Relaxed structures: Pbcn Mo2C(101) on P-6m2 WN(10-10)

2 cells of Mo2C(101) on 10 of WN(10-10), with [010] along [0001]; the film is strained by +1.2% and −4.5% in the plane and +2.0% along its normal. The learned potential PET-MAD placed the film on the substrate, for up to three pairs of terminations. DFT then relaxed up to 6 Å on each side of the interface, with the rest of the substrate held and the rest of the film rigid, and the same atoms of each slab alone.

The interface (28 C, 56 Mo, 50 N and 50 W atoms), relaxed in r2SCAN+rVV10:
184
Lattice="0 5.7755 0 -14.2244 0 0 0 0 38.4" pbc="T T F"
W -11.379 2.885 7.529
W -8.534 2.885 7.529
W -5.689 2.885 7.529
W -2.845 2.885 7.529
W 0 2.885 7.529
W -11.379 5.773 7.529
W -8.534 5.773 7.529
W -5.689 5.773 7.529
W -2.845 5.773 7.529
W 0 5.773 7.529
N -12.801 1.442 8.24
N -9.956 1.442 8.24
N -7.111 1.442 8.24
N -4.266 1.442 8.24
N -1.422 1.442 8.24
N -12.801 4.33 8.24
N -9.956 4.33 8.24
N -7.111 4.33 8.24
N -4.266 4.33 8.24
N -1.422 4.33 8.24
W -12.804 2.886 9.895
W -9.959 2.886 9.895
W -7.114 2.886 9.895
W -4.269 2.886 9.895
W -1.424 2.886 9.895
W -12.804 5.774 9.895
W -9.959 5.774 9.895
W -7.114 5.774 9.895
W -4.269 5.774 9.895
W -1.424 5.774 9.895
N -11.38 1.445 10.739
N -8.535 1.445 10.739
N -5.69 1.445 10.739
N -2.845 1.445 10.739
N 0 1.445 10.739
N -11.38 4.333 10.739
N -8.535 4.333 10.739
N -5.69 4.333 10.739
N -2.845 4.333 10.739
N 0 4.333 10.739
W -11.379 0 12.373
W -8.535 0 12.373
W -5.69 0 12.373
W -2.845 0 12.373
W 0 0 12.373
W -11.379 2.888 12.373
W -8.535 2.888 12.373
W -5.69 2.888 12.373
W -2.845 2.888 12.373
W 0 2.888 12.373
N -12.802 1.444 13.194
N -9.957 1.444 13.194
N -7.112 1.444 13.194
N -4.267 1.444 13.194
N -1.422 1.444 13.194
N -12.802 4.332 13.194
N -9.957 4.332 13.194
N -7.112 4.332 13.194
N -4.267 4.332 13.194
N -1.422 4.332 13.194
W -12.805 2.889 14.842
W -4.282 2.886 14.848
W -1.412 2.882 14.843
W -12.811 5.772 14.834
W -4.274 5.772 14.849
W -1.417 5.773 14.849
W -9.962 2.885 14.874
W -7.1 2.882 14.867
W -9.953 5.772 14.861
W -7.095 5.766 14.854
N -11.414 1.432 15.618
N -5.683 1.444 15.642
N -2.84 1.438 15.591
N 0 1.438 15.607
N -11.408 4.332 15.636
N -5.681 4.321 15.648
N -2.83 4.33 15.572
N -0.013 4.342 15.614
N -8.506 1.451 15.65
N -8.51 4.308 15.652
W -2.839 2.887 17.246
W -11.405 0.009 17.284
W -8.52 0.027 17.331
W -5.679 0.017 17.276
W -2.846 0.006 17.266
W -0.001 0.012 17.309
W -11.419 2.886 17.269
W -8.52 2.913 17.336
W -5.668 2.888 17.29
W -0.009 2.874 17.288
N -9.998 1.458 17.808
N -4.173 4.341 17.931
N -9.983 4.352 17.851
N -7.04 1.435 18.05
N -4.194 1.446 18.04
N -12.944 4.333 17.986
N -7.046 4.361 18.012
N -12.894 1.442 18.119
N -1.419 1.42 18.066
N -1.423 4.352 18.078
Mo -2.878 1.484 19.712
Mo -2.964 4.283 19.737
Mo -9.985 1.316 19.793
C -8.607 2.9 19.791
Mo -14.124 4.341 19.813
Mo -0.025 1.441 19.939
Mo -10.167 4.327 19.851
Mo -6.975 4.264 20.119
Mo -7.211 1.39 20.178
C -12.11 4.256 20.17
C -4.959 4.282 20.158
C -1.411 2.919 20.273
Mo -4.961 2.725 21.439
Mo -12.07 2.739 21.452
C -14.124 5.73 21.535
Mo -12.045 5.708 21.544
C -6.981 5.688 21.638
Mo -4.87 5.665 21.576
C -3.415 1.343 21.749
C -10.527 1.408 21.83
Mo -8.997 2.835 21.942
Mo -1.915 5.647 21.895
Mo -9.057 5.7 21.987
Mo -1.958 2.743 22.168
Mo -14.014 1.415 23.161
Mo -6.866 1.385 23.191
Mo -13.905 4.366 23.233
Mo -6.822 4.306 23.263
C -12.49 2.831 23.477
C -5.374 2.814 23.469
C -8.923 4.277 23.484
C -1.792 4.313 23.496
Mo -3.854 1.429 23.832
Mo -10.924 1.465 23.839
Mo -11.018 4.319 23.759
Mo -3.908 4.292 23.765
Mo -8.78 2.818 24.981
Mo -1.667 2.818 24.981
Mo -8.74 5.705 25.011
Mo -1.627 5.705 25.011
C -7.274 1.403 25.269
C -0.162 1.403 25.269
C -10.833 5.71 25.267
C -3.721 5.71 25.267
Mo -12.925 5.694 25.519
Mo -5.813 5.694 25.519
Mo -12.886 2.813 25.559
Mo -5.774 2.813 25.559
Mo -10.706 1.407 26.757
Mo -3.594 1.407 26.757
Mo -10.654 4.31 26.784
Mo -3.542 4.31 26.784
C -12.749 4.277 27.031
C -5.637 4.277 27.031
C -9.215 2.825 27.073
C -2.103 2.825 27.073
Mo -7.723 1.401 27.323
Mo -0.611 1.401 27.323
Mo -7.723 4.276 27.287
Mo -0.61 4.276 27.287
Mo -12.657 2.843 28.563
Mo -5.544 2.843 28.563
Mo -12.576 5.684 28.571
Mo -5.464 5.684 28.571
C -11.116 1.417 28.826
C -4.004 1.417 28.826
C -7.57 5.688 28.8
C -0.458 5.688 28.8
Mo -9.651 5.697 29.033
Mo -2.539 5.697 29.033
Mo -9.587 2.804 29.155
Mo -2.475 2.804 29.155
Mo -7.29 1.506 30.101
Mo -0.178 1.506 30.101
Mo -7.503 4.223 30.257
Mo -0.391 4.223 30.257
C -9.532 4.335 30.648
C -2.419 4.335 30.648
Mo -11.738 1.36 30.724
Mo -4.625 1.36 30.724
Mo -11.553 4.378 30.685
Mo -4.44 4.378 30.685
C -13.066 2.933 30.888
C -5.954 2.933 30.888

The strained slab of Pbcn Mo2C(101) alone (28 C and 56 Mo atoms), relaxed in r2SCAN+rVV10:
84
Lattice="0 5.7755 0 -14.2244 0 0 0 0 25.6" pbc="T T F"
C -8.601 2.941 7.149
C -1.489 2.941 7.15
Mo -9.875 1.329 7.354
Mo -2.762 1.328 7.354
C -12.196 4.342 7.407
C -5.084 4.341 7.408
Mo -10.16 4.323 7.461
Mo -3.048 4.323 7.461
Mo -14.178 4.257 7.788
Mo -7.066 4.257 7.789
Mo -7.238 1.564 8.037
Mo -0.125 1.564 8.037
Mo -12.055 2.788 8.917
Mo -4.943 2.788 8.918
Mo -12.023 5.699 9.038
Mo -4.911 5.699 9.038
C -10.539 1.4 9.238
C -3.427 1.4 9.237
C -14.1 5.68 9.266
C -6.988 5.68 9.266
Mo -9.037 2.841 9.49
Mo -1.925 2.841 9.49
Mo -9.089 5.678 9.506
Mo -1.977 5.678 9.507
Mo -13.942 1.398 10.741
Mo -6.83 1.398 10.741
Mo -13.962 4.277 10.786
Mo -6.85 4.277 10.786
C -12.469 2.832 10.991
C -5.357 2.831 10.991
C -8.943 4.274 11.033
C -1.831 4.274 11.033
Mo -10.97 1.409 11.326
Mo -3.858 1.408 11.325
Mo -11.038 4.304 11.298
Mo -3.926 4.304 11.298
Mo -8.794 2.811 12.515
Mo -1.682 2.811 12.515
Mo -8.754 5.698 12.545
Mo -1.642 5.698 12.545
C -7.288 1.397 12.803
C -0.176 1.397 12.803
C -10.848 5.704 12.802
C -3.735 5.704 12.802
Mo -12.901 2.806 13.094
Mo -5.789 2.806 13.094
Mo -12.939 5.687 13.053
Mo -5.827 5.687 13.053
Mo -10.721 1.4 14.291
Mo -3.608 1.4 14.291
Mo -10.669 4.304 14.319
Mo -3.557 4.304 14.319
C -9.229 2.818 14.608
C -2.117 2.818 14.608
C -12.764 4.27 14.565
C -5.651 4.27 14.565
Mo -7.737 4.269 14.821
Mo -0.625 4.269 14.821
Mo -7.737 1.394 14.858
Mo -0.625 1.394 14.858
Mo -12.671 2.836 16.098
Mo -5.559 2.836 16.098
Mo -12.59 5.677 16.106
Mo -5.478 5.677 16.106
C -7.584 5.681 16.334
C -0.472 5.681 16.334
C -11.13 1.41 16.36
C -4.018 1.41 16.36
Mo -9.666 5.69 16.567
Mo -2.554 5.69 16.567
Mo -9.601 2.797 16.689
Mo -2.489 2.797 16.689
Mo -7.305 1.499 17.635
Mo -0.192 1.499 17.635
Mo -7.517 4.216 17.791
Mo -0.405 4.216 17.791
C -9.546 4.328 18.183
C -2.434 4.328 18.183
Mo -11.567 4.371 18.219
Mo -4.455 4.371 18.219
Mo -11.752 1.354 18.258
Mo -4.64 1.354 18.258
C -13.08 2.926 18.423
C -5.968 2.926 18.423

The interface (28 C, 56 Mo, 50 N and 50 W atoms), relaxed in r2SCAN+rVV10:
184
Lattice="0 5.7755 0 -14.2244 0 0 0 0 38.4" pbc="T T F"
W -11.379 2.885 7.365
W -8.534 2.885 7.365
W -5.689 2.885 7.365
W -2.845 2.885 7.365
W 0 2.885 7.365
W -11.379 5.773 7.365
W -8.534 5.773 7.365
W -5.689 5.773 7.365
W -2.845 5.773 7.365
W 0 5.773 7.365
N -12.801 1.442 8.076
N -9.956 1.442 8.076
N -7.111 1.442 8.076
N -4.266 1.442 8.076
N -1.422 1.442 8.076
N -12.801 4.33 8.076
N -9.956 4.33 8.076
N -7.111 4.33 8.076
N -4.266 4.33 8.076
N -1.422 4.33 8.076
W -12.804 2.886 9.731
W -9.959 2.886 9.731
W -7.114 2.886 9.731
W -4.269 2.886 9.731
W -1.424 2.886 9.731
W -12.804 5.774 9.731
W -9.959 5.774 9.731
W -7.114 5.774 9.731
W -4.269 5.774 9.731
W -1.424 5.774 9.731
N -11.38 1.445 10.575
N -8.535 1.445 10.575
N -5.69 1.445 10.575
N -2.845 1.445 10.575
N 0 1.445 10.575
N -11.38 4.333 10.575
N -8.535 4.333 10.575
N -5.69 4.333 10.575
N -2.845 4.333 10.575
N 0 4.333 10.575
W -11.379 0 12.209
W -8.535 0 12.209
W -5.69 0 12.209
W -2.845 0 12.209
W 0 0 12.209
W -11.379 2.888 12.209
W -8.535 2.888 12.209
W -5.69 2.888 12.209
W -2.845 2.888 12.209
W 0 2.888 12.209
N -12.802 1.444 13.03
N -9.957 1.444 13.03
N -7.112 1.444 13.03
N -4.267 1.444 13.03
N -1.422 1.444 13.03
N -12.802 4.332 13.03
N -9.957 4.332 13.03
N -7.112 4.332 13.03
N -4.267 4.332 13.03
N -1.422 4.332 13.03
W -12.813 2.875 14.642
W -1.432 2.881 14.643
W -9.958 0.002 14.701
W -7.111 0.023 14.681
W -4.261 0.022 14.696
W -9.874 2.892 14.682
W -7.174 2.905 14.72
W -4.282 2.904 14.678
W -12.822 5.762 14.714
W -1.407 5.766 14.704
N -11.369 1.441 15.426
N -2.835 1.449 15.449
N -2.837 4.334 15.434
N -5.698 4.403 15.427
N -8.525 1.361 15.517
N -0.015 1.44 15.473
N -5.705 1.45 15.473
N -11.37 4.335 15.45
N -0.016 4.304 15.483
N -8.521 4.429 15.511
W -11.367 2.866 17.018
W -5.709 2.947 17.035
W -5.707 0.015 17.124
W -0.041 2.838 17.099
W -8.505 2.918 17.052
W -2.828 2.883 17.119
W -2.832 5.762 17.147
W -0.012 5.727 17.173
W -11.35 5.758 17.164
W -8.503 0.03 17.293
N -12.804 1.407 17.773
N -9.965 1.472 17.832
N -12.824 4.207 17.762
N -4.221 4.368 17.812
N -4.23 1.412 17.865
N -9.947 4.346 17.855
N -1.484 4.327 17.921
N -1.502 1.409 17.954
N -7.04 1.476 18.034
N -7.118 4.368 17.981
Mo -12.663 2.767 19.323
Mo -5.416 2.163 19.456
Mo -2.924 1.405 19.709
Mo -3.198 4.3 19.676
Mo -10.362 1.472 19.882
Mo -10.335 4.48 19.9
C -8.903 2.938 20.107
C -5.226 4.133 20.226
C -1.758 3.003 20.323
Mo -7.276 4.276 20.337
Mo -7.526 1.336 20.411
C -12.359 4.503 20.368
Mo -0.26 4.454 20.573
Mo -0.298 1.573 20.662
Mo -5.028 5.763 21.522
Mo -12.148 0.063 21.812
Mo -12.147 2.956 21.834
C -3.594 1.432 21.921
Mo -5.009 2.92 21.892
C -7.144 5.71 21.876
C -0.045 0.054 22.05
C -10.678 1.51 22.072
Mo -9.259 0.002 22.242
Mo -9.181 2.924 22.195
Mo -2.141 2.907 22.336
Mo -2.183 5.773 22.268
Mo -7.023 1.442 23.446
Mo -14.134 1.521 23.489
Mo -6.989 4.402 23.505
Mo -14.11 4.403 23.563
C -9.069 4.369 23.758
C -1.979 4.385 23.801
C -12.645 2.933 23.85
C -5.565 2.88 23.867
Mo -11.164 4.418 24.043
Mo -11.112 1.533 24.126
Mo -4.028 1.453 24.068
Mo -4.071 4.375 24.074
Mo -8.906 0.018 25.315
Mo -1.794 0.018 25.315
Mo -8.946 2.906 25.285
Mo -1.834 2.906 25.285
C -10.999 0.023 25.571
C -3.887 0.023 25.571
C -7.44 1.492 25.573
C -0.328 1.492 25.573
Mo -13.091 0.006 25.823
Mo -5.979 0.006 25.823
Mo -13.053 2.901 25.863
Mo -5.941 2.901 25.863
Mo -10.876 1.501 27.042
Mo -3.764 1.501 27.042
Mo -10.828 4.413 27.102
Mo -3.715 4.413 27.102
C -9.384 2.918 27.357
C -2.272 2.918 27.357
C -12.911 4.36 27.373
C -5.799 4.36 27.373
Mo -7.902 1.483 27.622
Mo -0.789 1.483 27.622
Mo -7.879 4.363 27.574
Mo -0.767 4.363 27.574
Mo -12.723 0.017 28.905
Mo -5.611 0.017 28.905
Mo -12.721 2.899 28.926
Mo -5.609 2.899 28.926
C -7.741 0.019 29.091
C -0.628 0.019 29.091
C -11.264 1.466 29.229
C -4.152 1.466 29.229
Mo -9.844 0.016 29.259
Mo -2.731 0.016 29.259
Mo -9.791 2.89 29.401
Mo -2.679 2.89 29.401
Mo -7.47 1.669 30.358
Mo -0.358 1.669 30.358
Mo -7.761 4.397 30.551
Mo -0.648 4.397 30.551
Mo -11.863 4.453 30.91
C -9.804 4.454 30.869
Mo -4.751 4.453 30.91
C -2.692 4.454 30.869
C -13.277 3.056 31.065
C -6.164 3.056 31.065

The strained slab of Pbcn Mo2C(101) alone (28 C and 56 Mo atoms), relaxed in r2SCAN+rVV10:
84
Lattice="0 5.7755 0 -14.2244 0 0 0 0 25.6" pbc="T T F"
Mo -12.445 2.45 6.896
Mo -5.333 2.443 6.898
C -8.808 2.971 7.586
C -1.696 2.972 7.587
C -12.389 4.347 7.649
C -5.277 4.343 7.648
Mo -10.241 1.491 7.674
Mo -3.127 1.488 7.674
Mo -10.252 4.454 7.762
Mo -3.142 4.453 7.761
Mo -7.304 4.312 8.232
Mo -0.193 4.315 8.231
Mo -7.321 1.662 8.306
Mo -0.208 1.664 8.307
Mo -12.155 5.758 9.271
Mo -5.042 5.758 9.268
Mo -12.166 2.919 9.361
Mo -5.053 2.92 9.362
C -7.135 0.049 9.625
C -0.024 0.05 9.625
C -10.684 1.47 9.669
C -3.572 1.47 9.669
Mo -9.18 2.906 9.932
Mo -2.068 2.907 9.931
Mo -9.264 5.762 9.881
Mo -2.151 5.762 9.883
Mo -14.116 1.496 11.11
Mo -7.004 1.495 11.11
Mo -14.104 4.399 11.142
Mo -6.992 4.399 11.142
C -12.643 2.935 11.44
C -5.532 2.934 11.44
C -9.08 4.377 11.416
C -1.968 4.377 11.417
Mo -11.144 1.514 11.723
Mo -4.032 1.514 11.722
Mo -11.18 4.41 11.685
Mo -4.067 4.41 11.685
Mo -8.9 0.029 12.94
Mo -1.787 0.029 12.94
Mo -8.94 2.917 12.91
Mo -1.827 2.917 12.91
C -10.993 0.034 13.197
C -3.881 0.034 13.197
C -7.434 1.503 13.198
C -0.322 1.503 13.198
Mo -13.085 0.017 13.448
Mo -5.973 0.017 13.448
Mo -13.046 2.912 13.489
Mo -5.934 2.912 13.489
Mo -10.87 1.513 14.667
Mo -3.758 1.513 14.667
Mo -10.821 4.425 14.728
Mo -3.709 4.425 14.728
C -9.377 2.93 14.983
C -2.265 2.93 14.983
C -12.905 4.372 14.999
C -5.792 4.372 14.999
Mo -7.895 1.494 15.247
Mo -0.783 1.494 15.247
Mo -7.873 4.374 15.2
Mo -0.761 4.374 15.2
Mo -12.716 0.028 16.531
Mo -5.604 0.028 16.531
Mo -12.715 2.911 16.552
Mo -5.603 2.911 16.552
C -7.734 0.03 16.716
C -0.622 0.03 16.716
Mo -9.837 0.028 16.885
Mo -2.725 0.028 16.885
C -11.257 1.477 16.855
C -4.145 1.477 16.855
Mo -9.785 2.902 17.027
Mo -2.673 2.902 17.027
Mo -7.464 1.68 17.984
Mo -0.351 1.68 17.984
Mo -7.754 4.408 18.177
Mo -0.642 4.408 18.177
Mo -11.857 4.465 18.535
C -9.797 4.465 18.494
Mo -4.744 4.465 18.535
C -2.685 4.465 18.494
C -13.27 3.068 18.691
C -6.158 3.068 18.691

The interface (28 C, 56 Mo, 50 N and 50 W atoms), relaxed in r2SCAN+rVV10:
184
Lattice="0 5.7755 0 -14.2244 0 0 0 0 38.4" pbc="T T F"
W -11.379 2.885 7.227
W -8.534 2.885 7.227
W -5.689 2.885 7.227
W -2.845 2.885 7.227
W 0 2.885 7.227
W -11.379 5.773 7.227
W -8.534 5.773 7.227
W -5.689 5.773 7.227
W -2.845 5.773 7.227
W 0 5.773 7.227
N -12.801 1.442 7.938
N -9.956 1.442 7.938
N -7.111 1.442 7.938
N -4.266 1.442 7.938
N -1.422 1.442 7.938
N -12.801 4.33 7.938
N -9.956 4.33 7.938
N -7.111 4.33 7.938
N -4.266 4.33 7.938
N -1.422 4.33 7.938
W -12.804 2.886 9.592
W -9.959 2.886 9.592
W -7.114 2.886 9.592
W -4.269 2.886 9.592
W -1.424 2.886 9.592
W -12.804 5.774 9.592
W -9.959 5.774 9.592
W -7.114 5.774 9.592
W -4.269 5.774 9.592
W -1.424 5.774 9.592
N -11.38 1.445 10.437
N -8.535 1.445 10.437
N -5.69 1.445 10.437
N -2.845 1.445 10.437
N 0 1.445 10.437
N -11.38 4.333 10.437
N -8.535 4.333 10.437
N -5.69 4.333 10.437
N -2.845 4.333 10.437
N 0 4.333 10.437
W -11.379 0 12.071
W -8.535 0 12.071
W -5.69 0 12.071
W -2.845 0 12.071
W 0 0 12.071
W -11.379 2.888 12.071
W -8.535 2.888 12.071
W -5.69 2.888 12.071
W -2.845 2.888 12.071
W 0 2.888 12.071
N -12.802 1.444 12.892
N -9.957 1.444 12.892
N -7.112 1.444 12.892
N -4.267 1.444 12.892
N -1.422 1.444 12.892
N -12.802 4.332 12.892
N -9.957 4.332 12.892
N -7.112 4.332 12.892
N -4.267 4.332 12.892
N -1.422 4.332 12.892
W -7.119 0.008 14.538
W -1.412 0.004 14.535
W -9.957 2.88 14.537
W -7.102 2.885 14.533
W -4.271 2.887 14.533
W -1.42 2.886 14.53
W -9.96 5.77 14.544
W -12.805 0.005 14.55
W -4.286 0.001 14.55
W -12.825 2.888 14.554
N -11.366 1.445 15.332
N -8.553 1.436 15.305
N 0 1.425 15.342
N -2.84 1.494 15.279
N -11.377 4.322 15.274
N -8.534 4.336 15.297
N -5.721 4.329 15.322
N -2.839 4.286 15.289
N -0.006 4.344 15.326
N -5.712 1.433 15.353
W -2.843 2.867 16.922
W -14.202 2.877 17.002
W -11.379 2.926 16.978
W -8.548 2.904 17.007
W -5.722 2.886 16.99
W -14.217 5.742 16.975
W -11.384 5.747 16.97
W -5.586 5.72 17.014
W -8.532 5.762 16.97
N -12.696 1.47 17.645
N -4.289 1.515 17.605
N -1.371 1.449 17.666
N -7.248 1.457 17.675
N -4.334 4.165 17.668
N -12.797 4.315 17.668
N -9.976 1.472 17.774
N -9.896 4.326 17.752
N -7.193 4.321 17.805
N -1.357 4.263 17.761
W -2.96 5.653 17.753
Mo -11.484 1.345 19.409
Mo -8.461 1.454 19.526
Mo -4.481 1.406 19.596
Mo -8.657 4.361 19.602
Mo -1.319 1.363 19.741
C -2.969 5.695 19.699
C -13.498 1.262 19.841
C -6.425 1.398 19.829
C -10.007 0.027 19.916
Mo -1.501 4.227 19.878
Mo -13.637 5.463 21.067
Mo -6.446 5.583 21.07
C -8.571 2.811 21.169
Mo -6.478 2.776 21.243
C -12.091 4.141 21.247
C -4.976 4.189 21.239
Mo -13.502 2.652 21.265
C -1.42 2.719 21.29
Mo -10.599 2.727 21.533
Mo -3.509 2.789 21.63
Mo -3.487 5.58 21.652
Mo -10.611 5.502 21.782
Mo -8.422 4.21 22.803
Mo -1.219 1.328 22.896
Mo -8.332 1.383 22.857
Mo -1.276 4.163 22.853
C -10.434 1.34 23.099
C -3.33 1.321 23.11
C -14.004 5.611 23.104
C -6.901 5.642 23.084
Mo -12.533 1.327 23.386
Mo -5.424 1.354 23.369
Mo -12.499 4.226 23.431
Mo -5.36 4.254 23.413
Mo -10.283 5.628 24.623
Mo -3.194 5.614 24.609
Mo -10.26 2.722 24.65
Mo -3.16 2.72 24.65
C -12.365 2.737 24.897
C -5.253 2.737 24.897
C -8.806 4.205 24.899
C -1.694 4.205 24.899
Mo -7.344 2.72 25.148
Mo -0.232 2.72 25.148
Mo -7.306 5.615 25.189
Mo -0.194 5.615 25.189
Mo -12.201 1.322 26.405
Mo -5.089 1.322 26.405
Mo -12.227 4.211 26.374
Mo -5.115 4.211 26.374
C -7.183 1.304 26.664
C -0.071 1.304 26.664
C -10.726 5.625 26.657
C -3.614 5.625 26.657
Mo -9.271 1.327 26.956
Mo -2.159 1.327 26.956
Mo -9.238 4.212 26.974
Mo -2.126 4.212 26.974
Mo -14.121 2.676 28.213
Mo -7.009 2.676 28.213
Mo -14.171 5.627 28.176
Mo -7.059 5.627 28.176
C -12.673 4.176 28.41
C -5.561 4.176 28.41
C -9.122 2.752 28.469
C -2.01 2.752 28.469
Mo -11.222 5.666 28.712
Mo -4.11 5.666 28.712
Mo -11.206 2.698 28.825
Mo -4.094 2.698 28.825
Mo -8.952 1.239 29.866
Mo -1.84 1.239 29.866
Mo -8.905 4.301 29.85
Mo -1.793 4.301 29.85
C -10.986 1.334 30.431
C -3.874 1.334 30.431
Mo -13.108 1.399 30.371
Mo -5.996 1.399 30.371
Mo -13.127 4.204 30.395
Mo -6.015 4.204 30.395
C -7.44 5.679 30.438
C -0.328 5.679 30.438
Mo -10.898 5.259 31.178
Mo -3.786 5.259 31.178

The strained slab of Pbcn Mo2C(101) alone (28 C and 56 Mo atoms), relaxed in r2SCAN+rVV10:
84
Lattice="0 5.7755 0 -14.2244 0 0 0 0 25.6" pbc="T T F"
C -10.068 5.761 6.894
C -2.955 5.761 6.894
Mo -11.563 1.312 7.149
Mo -4.45 1.312 7.149
C -13.635 1.352 7.123
C -6.523 1.352 7.123
Mo -8.545 1.334 7.446
Mo -1.433 1.334 7.446
Mo -8.822 4.334 7.614
Mo -1.71 4.334 7.614
Mo -13.615 5.583 8.588
Mo -6.502 5.583 8.588
Mo -13.581 2.728 8.695
Mo -6.468 2.728 8.695
C -12.143 4.183 8.767
C -5.031 4.183 8.767
C -8.578 2.712 8.886
C -1.466 2.712 8.886
Mo -10.697 5.628 9.014
Mo -3.585 5.628 9.014
Mo -10.7 2.767 9.075
Mo -3.588 2.767 9.074
Mo -8.393 4.173 10.345
Mo -1.281 4.173 10.345
Mo -8.425 1.303 10.395
Mo -1.312 1.303 10.395
C -10.518 1.304 10.582
C -3.406 1.304 10.582
C -14.039 5.627 10.62
C -6.927 5.627 10.62
Mo -12.59 1.338 10.875
Mo -5.478 1.338 10.875
Mo -12.541 4.22 10.931
Mo -5.429 4.22 10.931
Mo -10.353 5.6 12.099
Mo -3.241 5.6 12.099
Mo -10.315 2.698 12.168
Mo -3.203 2.698 12.168
C -12.411 2.724 12.404
C -5.299 2.724 12.404
C -8.852 4.193 12.406
C -1.74 4.193 12.406
Mo -7.39 2.707 12.656
Mo -0.278 2.707 12.656
Mo -7.352 5.602 12.696
Mo -0.24 5.602 12.696
Mo -12.247 1.31 13.912
Mo -5.135 1.31 13.912
Mo -12.273 4.198 13.881
Mo -5.161 4.198 13.881
C -7.229 1.291 14.171
C -0.117 1.291 14.171
C -10.772 5.612 14.164
C -3.66 5.612 14.164
Mo -9.317 1.314 14.463
Mo -2.205 1.314 14.463
Mo -9.284 4.2 14.481
Mo -2.172 4.2 14.481
Mo -14.167 2.663 15.72
Mo -7.055 2.663 15.72
Mo -14.217 5.614 15.683
Mo -7.105 5.614 15.683
C -12.719 4.163 15.918
C -5.607 4.163 15.918
C -9.168 2.739 15.976
C -2.056 2.739 15.976
Mo -11.268 5.653 16.219
Mo -4.156 5.653 16.219
Mo -11.252 2.685 16.332
Mo -4.14 2.685 16.332
Mo -8.998 1.226 17.373
Mo -1.886 1.226 17.373
Mo -8.951 4.288 17.357
Mo -1.839 4.288 17.357
C -11.032 1.321 17.938
C -3.92 1.321 17.938
Mo -13.154 1.386 17.878
Mo -6.042 1.386 17.878
Mo -13.173 4.191 17.902
Mo -6.061 4.191 17.902
C -7.486 5.667 17.945
C -0.374 5.667 17.945
Mo -10.944 5.246 18.685
Mo -3.832 5.246 18.685
